Relaxed structures from a DFT study of F on O's site next to interstitial H in HfZrO4 (Pc); polar orthorhombic phase, Hf and Zr in alternate (001) planes, on the O site with 1 Hf and 2 Zr at a mean 2.11 Å

They can include metastable forms, forms that only their symmetry keeps from distorting, and reference structures, such as a clean host or a free molecule. Many lattices were held, and may come from another functional. Learned potentials proposed many of the starting structures, and made any amorphous part.

A supercell with the defect (1 F, 1 H, 24 Hf, 95 O and 24 Zr atoms, charge +1, net moment 1 μB), relaxed in HSE06:
145
Lattice="-5.2731 -10.1022 5.0861 -5.25 5.0511 -10.1482 5.2808 -5.0511 -10.1641" pbc="T T T"
Zr -0.125 -1.202 -17.744
O -1.357 -4.813 -16.482
O -1.388 0.193 -16.492
O -0.695 -2.177 -15.946
Hf -2.4 -6.07 -15.181
Hf 0.22 -3.86 -15.235
Hf -2.441 -1.175 -15.224
O -3.824 -5.189 -13.953
O -1.182 -4.859 -13.959
O -3.812 -0.173 -13.97
O -1.182 0.18 -13.966
F -4.585 -7.912 -13.412
O -1.966 -7.233 -13.435
O -4.558 -2.857 -13.42
O 0.726 -2.861 -13.444
O -1.918 -2.174 -13.426
Zr -0.146 -6.245 -12.674
Zr 2.471 -3.87 -12.704
Zr -2.794 -3.844 -12.652
Zr -0.147 -1.182 -12.686
Zr -2.775 1.188 -12.691
Zr -2.688 -8.942 -12.616
Zr -5.556 -6.128 -12.574
O -4.017 -10.277 -11.42
O -1.385 -9.936 -11.398
O -4.008 -5.202 -11.364
O 1.224 -5.245 -11.421
O -1.395 -4.867 -11.408
O 3.841 -4.88 -11.413
O -4.024 -0.158 -11.41
O -1.39 0.198 -11.41
O -3.366 -7.896 -10.898
O -0.739 -7.272 -10.899
O -5.994 -7.248 -10.85
O 1.918 -2.857 -10.911
O -3.348 -2.819 -10.867
O -0.712 -2.193 -10.879
O -3.356 2.217 -10.881
O -5.947 -2.133 -10.819
Hf 0.184 -3.876 -10.155
Hf -2.439 -11.293 -10.134
Hf -5.075 -8.935 -10.134
Hf 0.195 -8.928 -10.146
Hf 2.804 -6.258 -10.148
Hf -2.46 -6.209 -10.149
Hf -5.053 -3.843 -10.113
Hf -2.437 -1.155 -10.144
Hf -5.08 1.173 -10.146
O -3.822 -10.273 -8.895
O -1.192 -9.924 -8.895
O -3.822 -5.224 -8.859
O 1.444 -5.236 -8.9
O -1.191 -4.875 -8.889
O 4.099 -4.919 -8.898
O -3.828 -0.17 -8.886
O -6.459 0.181 -8.867
O -1.193 0.189 -8.886
O -6.458 -4.877 -8.845
O -1.911 -12.289 -8.353
O 0.712 -7.924 -8.355
O -1.925 -7.238 -8.358
O 3.344 -7.238 -8.351
O 0.703 -2.882 -8.362
O -4.536 2.206 -8.363
O -4.555 -7.916 -8.348
O -7.195 -7.225 -8.34
O -4.555 -2.865 -8.298
O -7.196 -2.186 -8.319
O -1.926 -2.175 -8.349
Zr -8.032 -3.931 -7.72
Zr -0.141 -11.286 -7.631
Zr -2.771 -8.921 -7.604
Zr 2.48 -8.913 -7.622
Zr -5.413 -6.252 -7.585
Zr -0.162 -6.241 -7.606
Zr -2.778 -3.864 -7.589
Zr 2.471 -3.873 -7.622
Zr -5.421 -1.184 -7.587
Zr -0.147 -1.196 -7.618
Zr -2.774 1.172 -7.612
O -9.336 -5.197 -6.356
O -4.032 -10.282 -6.344
O 1.266 -10.329 -6.327
O -1.382 -9.949 -6.343
O -4.058 -5.226 -6.316
O 1.219 -5.247 -6.338
O -1.414 -4.881 -6.325
O -6.732 -4.82 -6.283
O -4.028 -0.18 -6.333
O -1.399 0.188 -6.332
O -0.652 -12.327 -5.82
O -3.355 -7.907 -5.8
O 1.915 -7.917 -5.802
O -0.725 -7.264 -5.799
O -5.989 -7.232 -5.772
O 1.896 -2.851 -5.838
O -3.353 -2.85 -5.774
O -6.014 -2.173 -5.751
O -0.726 -2.2 -5.8
O -3.352 2.198 -5.803
O -8.56 -2.894 -5.654
H -7.836 -3.461 -5.334
Hf 0.063 -14.074 -5.131
Hf -2.442 -11.298 -5.08
Hf -5.071 -8.937 -5.071
Hf 0.187 -8.932 -5.063
Hf -5.06 -3.86 -5.054
Hf 0.179 -3.885 -5.082
Hf -2.444 -1.17 -5.07
Hf -7.719 -6.25 -5.034
Hf -2.445 -6.244 -5.047
O -3.845 -10.322 -3.828
O -1.252 -9.874 -3.823
O -3.826 -5.229 -3.802
O -9.074 -5.122 -3.819
O -6.439 -4.864 -3.783
O -1.196 -4.867 -3.808
O -3.839 -0.178 -3.814
O -1.199 0.177 -3.806
O -1.889 -12.394 -3.395
O -4.557 -7.938 -3.27
O -4.57 -2.87 -3.252
O 0.699 -2.876 -3.288
O -1.94 -2.176 -3.266
O -7.2 -7.214 -3.248
O -1.936 -7.217 -3.241
Zr -0.164 -1.215 -2.551
Zr -2.79 -8.955 -2.522
Zr -5.392 -6.256 -2.525
Zr -0.164 -6.232 -2.516
Zr -2.784 -3.875 -2.53
O -4.045 -10.272 -1.267
O -4.046 -5.232 -1.249
O -1.417 -4.845 -1.248
O -1.362 -9.762 -1.147
O -3.368 -7.9 -0.685
O -5.989 -7.247 -0.705
O -3.367 -2.863 -0.71
O -0.728 -2.191 -0.722
Hf -2.449 -11.286 -0.029
Hf -5.097 -8.927 0.005
Hf -2.45 -6.23 0.01
O -3.85 -10.308 1.23
O -3.845 -5.237 1.273
O -4.552 -7.948 1.848
